Relaxed crystal structures

CrVO2 (P2/c), relaxed in r2SCAN+U:
{"group": "P2/c", "cell": {"a": 6.205, "b": 5.989, "c": 5.344, "beta": 106.08}, "sites": [["Cr", "2e", 0, 0.1371, 0.25], ["Cr", "2e", 0, 0.64, 0.25], ["V", "2f", 0.5, 0.3767, 0.25], ["V", "2f", 0.5, 0.8743, 0.25], ["O", "4g", 0.3288, 0.3784, 0.8586], ["O", "4g", 0.3308, 0.1287, 0.3656]]}

CrV4O5 (C2/m), relaxed in r2SCAN+U:
{"group": "C2/m", "cell": {"a": 9.152, "b": 4.198, "c": 5.844, "beta": 108.13}, "sites": [["Cr", "2c", 0, 0, 0.5], ["V", "4i", 0.3306, 0, 0.1666], ["V", "4i", 0.3534, 0, 0.6652], ["O", "2b", 0, 0.5, 0], ["O", "4i", 0.1702, 0, 0.3535], ["O", "4i", 0.1783, 0, 0.8153]]}

CrVO3 (P-1), relaxed in r2SCAN+U:
{"group": "P-1", "cell": {"a": 2.993, "b": 5.683, "c": 6.446, "alpha": 105.53, "beta": 90.11, "gamma": 104.81}, "sites": [["Cr", "2i", 0.1556, 0.3129, 0.329], ["V", "2i", 0.3343, 0.7312, 0.1769], ["O", "2i", 0.0303, 0.0489, 0.7926], ["O", "2i", 0.3073, 0.5928, 0.8564], ["O", "2i", 0.3483, 0.69, 0.4724]]}

Cr2V3O6 (C2/m), relaxed in r2SCAN+U:
{"group": "C2/m", "cell": {"a": 9.461, "b": 4.204, "c": 5.888, "beta": 107.94}, "sites": [["V", "2c", 0, 0, 0.5], ["Cr", "4i", 0.336, 0, 0.1513], ["V", "4i", 0.3381, 0, 0.6775], ["O", "2b", 0, 0.5, 0], ["O", "2d", 0, 0.5, 0.5], ["O", "4i", 0.1847, 0, 0.3388], ["O", "4i", 0.1746, 0, 0.8356]]}
